Relaxed structures from a DFT study of NH2 adsorbed on bare RuAl(110)

They can include metastable forms and reference structures, such as a clean host or a free molecule. Learned potentials proposed many of the starting structures, and made any amorphous part.

A slab (Al32H2NRu32), relaxed in r2SCAN+rVV10 with the first 32 atoms held:
67
Lattice="11.9071 0 0 -5.9535 8.4196 0 0 0 23" pbc="T T F"
Al 1.488 0 5
Al 4.465 0 5
Al 7.442 0 5
Al 10.419 0 5
Ru 0 2.105 5
Ru 2.977 2.105 5
Ru 5.954 2.105 5
Ru 8.93 2.105 5
Al -1.488 4.21 5
Al 1.488 4.21 5
Al 4.465 4.21 5
Al 7.442 4.21 5
Ru -2.977 6.315 5
Ru 0 6.315 5
Ru 2.977 6.315 5
Ru 5.954 6.315 5
Ru 0 0 7.105
Ru 2.977 0 7.105
Ru 5.954 0 7.105
Ru 8.93 0 7.105
Al -1.488 2.105 7.105
Al 1.488 2.105 7.105
Al 4.465 2.105 7.105
Al 7.442 2.105 7.105
Ru -2.977 4.21 7.105
Ru 0 4.21 7.105
Ru 2.977 4.21 7.105
Ru 5.954 4.21 7.105
Al -4.465 6.315 7.105
Al -1.488 6.315 7.105
Al 1.488 6.315 7.105
Al 4.465 6.315 7.105
Ru 0.004 2.104 9.183
Ru 2.982 2.092 9.186
Ru 5.956 2.105 9.188
Ru 8.927 2.099 9.187
Al -1.498 4.206 9.187
Al 1.513 4.194 9.205
Al 4.449 4.203 9.188
Al 7.442 4.207 9.191
Ru -2.98 6.313 9.193
Ru 0.013 6.301 9.223
Ru 2.961 6.314 9.235
Ru 5.959 6.308 9.18
Al -4.469 8.414 9.187
Al -1.484 8.408 9.179
Al 1.477 8.416 9.189
Al 4.475 8.414 9.177
Ru -0.013 4.172 11.245
Al 4.495 6.362 11.237
Ru -0.002 0.018 11.287
Ru 5.917 0.051 11.286
Ru 8.941 0.091 11.259
Al -1.479 2.139 11.282
Al 1.51 2.09 11.26
Al 4.425 2.142 11.269
Al 7.415 2.147 11.29
Ru 5.93 4.229 11.274
Ru 8.915 4.22 11.29
Al -1.486 6.308 11.289
Al 7.431 6.318 11.296
Ru -2.966 8.41 11.278
Ru 2.952 4.221 11.369
Al 1.476 6.433 11.398
N 2.126 5.462 12.933
H 1.488 4.96 13.542
H 2.808 5.924 13.528

A slab (Al32H2NRu32), relaxed in rev-vdW-DF2 with the first 32 atoms held:
67
Lattice="11.9714 0 0 -5.9857 8.465 0 0 0 23.1242" pbc="T T F"
Al 1.496 0 5.027
Al 4.489 0 5.027
Al 7.482 0 5.027
Al 10.475 0 5.027
Ru 0 2.116 5.027
Ru 2.993 2.116 5.027
Ru 5.986 2.116 5.027
Ru 8.978 2.116 5.027
Al -1.496 4.233 5.027
Al 1.496 4.233 5.027
Al 4.489 4.233 5.027
Al 7.482 4.233 5.027
Ru -2.993 6.349 5.027
Ru 0 6.349 5.027
Ru 2.993 6.349 5.027
Ru 5.986 6.349 5.027
Ru 0 0 7.143
Ru 2.993 0 7.143
Ru 5.986 0 7.143
Ru 8.978 0 7.143
Al -1.496 2.116 7.143
Al 1.496 2.116 7.143
Al 4.489 2.116 7.143
Al 7.482 2.116 7.143
Ru -2.993 4.233 7.143
Ru 0 4.233 7.143
Ru 2.993 4.233 7.143
Ru 5.986 4.233 7.143
Al -4.489 6.349 7.143
Al -1.496 6.349 7.143
Al 1.496 6.349 7.143
Al 4.489 6.349 7.143
Al 1.498 0.009 9.225
Al 4.489 0 9.229
Al 10.475 0 9.226
Ru -0.003 2.119 9.245
Ru 2.995 2.119 9.244
Ru 5.98 2.126 9.232
Ru 8.984 2.125 9.232
Al -1.497 4.233 9.229
Al 1.496 4.232 9.249
Al 4.49 4.232 9.229
Ru -2.987 6.34 9.232
Ru -0.002 6.346 9.245
Ru 2.995 6.346 9.244
Ru 5.98 6.34 9.232
Al 1.495 8.456 9.226
Al 7.482 4.232 9.304
Ru -0.007 0.032 11.317
Ru 3.002 0.029 11.325
Al 7.485 2.019 11.267
Ru -0.066 4.233 11.333
Ru 3.059 4.231 11.333
Al -4.492 6.445 11.267
Ru -0.009 8.435 11.325
Ru 3 8.433 11.317
Al 4.524 2.121 11.371
Al 10.438 2.119 11.376
Al 1.496 2.166 11.383
Al -1.532 6.343 11.371
Al 1.497 6.298 11.383
Al 4.526 6.345 11.376
Ru 6.044 4.233 11.507
Ru 8.92 4.231 11.507
N 7.482 4.232 13.046
H 7.475 3.411 13.658
H 7.489 5.053 13.658

A slab (Al32H2NRu32), relaxed in vdW-DF2 with the first 32 atoms held:
67
Lattice="12.2309 0 0 -6.1155 8.6486 0 0 0 23.6256" pbc="T T F"
Al 1.528 0 5.136
Al 4.586 0 5.136
Al 7.644 0 5.136
Al 10.702 0 5.136
Ru 0 2.162 5.136
Ru 3.058 2.162 5.136
Ru 6.116 2.162 5.136
Ru 9.173 2.162 5.136
Al -1.529 4.324 5.136
Al 1.529 4.324 5.136
Al 4.586 4.324 5.136
Al 7.644 4.324 5.136
Ru -3.058 6.487 5.136
Ru 0 6.487 5.136
Ru 3.058 6.487 5.136
Ru 6.116 6.487 5.136
Ru 0 0 7.298
Ru 3.058 0 7.298
Ru 6.116 0 7.298
Ru 9.173 0 7.298
Al -1.528 2.162 7.298
Al 1.529 2.162 7.298
Al 4.586 2.162 7.298
Al 7.644 2.162 7.298
Ru -3.058 4.324 7.298
Ru 0 4.324 7.298
Ru 3.058 4.324 7.298
Ru 6.116 4.324 7.298
Al -4.586 6.487 7.298
Al -1.528 6.487 7.298
Al 1.529 6.487 7.298
Al 4.586 6.487 7.298
Al 1.531 0.01 9.423
Al 4.587 0 9.427
Al 10.702 0 9.424
Ru -0.002 2.165 9.441
Ru 3.06 2.164 9.441
Ru 6.109 2.177 9.431
Ru 9.179 2.177 9.43
Al -1.525 4.325 9.427
Al 1.529 4.324 9.447
Al 4.583 4.324 9.427
Ru -3.051 6.471 9.431
Ru -0.002 6.484 9.442
Ru 3.06 6.484 9.441
Ru 6.109 6.471 9.43
Al 1.527 8.639 9.423
Al 7.644 4.324 9.517
Al 7.649 2.041 11.494
Al -4.591 6.606 11.494
Ru -0.01 0.037 11.565
Ru 3.07 0.033 11.574
Al 1.528 2.217 11.628
Al 4.626 2.169 11.614
Al 10.66 2.168 11.619
Ru -0.068 4.325 11.581
Ru 3.126 4.323 11.581
Al 1.53 6.431 11.629
Al -1.568 6.478 11.614
Al 4.629 6.48 11.619
Ru -0.012 8.614 11.574
Ru 3.068 8.611 11.565
Ru 6.176 4.325 11.775
Ru 9.112 4.322 11.775
N 7.644 4.324 13.371
H 7.637 3.507 13.979
H 7.651 5.139 13.979

A slab (Al32H2NRu32), relaxed in RPBE with the first 32 atoms held:
67
Lattice="12.0857 0 0 -6.0428 8.5458 0 0 0 23.345" pbc="T T F"
Al 1.51 0 5.075
Al 4.532 0 5.075
Al 7.554 0 5.075
Al 10.575 0 5.075
Ru 0 2.137 5.075
Ru 3.022 2.137 5.075
Ru 6.043 2.137 5.075
Ru 9.064 2.137 5.075
Al -1.51 4.273 5.075
Al 1.51 4.273 5.075
Al 4.532 4.273 5.075
Al 7.554 4.273 5.075
Ru -3.022 6.41 5.075
Ru 0 6.41 5.075
Ru 3.022 6.41 5.075
Ru 6.043 6.41 5.075
Ru 0 0 7.212
Ru 3.022 0 7.212
Ru 6.043 0 7.212
Ru 9.064 0 7.212
Al -1.51 2.137 7.212
Al 1.51 2.137 7.212
Al 4.532 2.137 7.212
Al 7.554 2.137 7.212
Ru -3.022 4.273 7.212
Ru 0 4.273 7.212
Ru 3.022 4.273 7.212
Ru 6.043 4.273 7.212
Al -4.532 6.41 7.212
Al -1.51 6.41 7.212
Al 1.51 6.41 7.212
Al 4.532 6.41 7.212
Al 1.513 0.011 9.32
Al 4.532 0 9.323
Al 10.575 0 9.32
Ru -0.003 2.139 9.327
Ru 3.025 2.139 9.327
Ru 6.038 2.145 9.316
Ru 9.069 2.144 9.315
Al -1.51 4.273 9.323
Al 1.511 4.273 9.343
Al 4.531 4.273 9.323
Ru -3.017 6.401 9.316
Ru -0.003 6.407 9.327
Ru 3.025 6.407 9.327
Ru 6.039 6.401 9.315
Al 1.509 8.535 9.32
Al 7.554 4.273 9.399
Ru -0.008 0.03 11.434
Ru 3.031 0.027 11.442
Al 7.557 2.04 11.36
Ru -0.063 4.274 11.45
Ru 3.084 4.272 11.45
Al -4.535 6.505 11.36
Ru -0.01 8.518 11.442
Ru 3.03 8.516 11.434
Al 4.565 2.144 11.456
Al 10.541 2.143 11.46
Al 1.51 2.183 11.465
Al -1.544 6.401 11.456
Al 1.511 6.362 11.465
Al 4.567 6.402 11.459
Ru 6.106 4.273 11.629
Ru 9.001 4.271 11.63
N 7.553 4.272 13.182
H 7.547 3.452 13.79
H 7.56 5.092 13.791
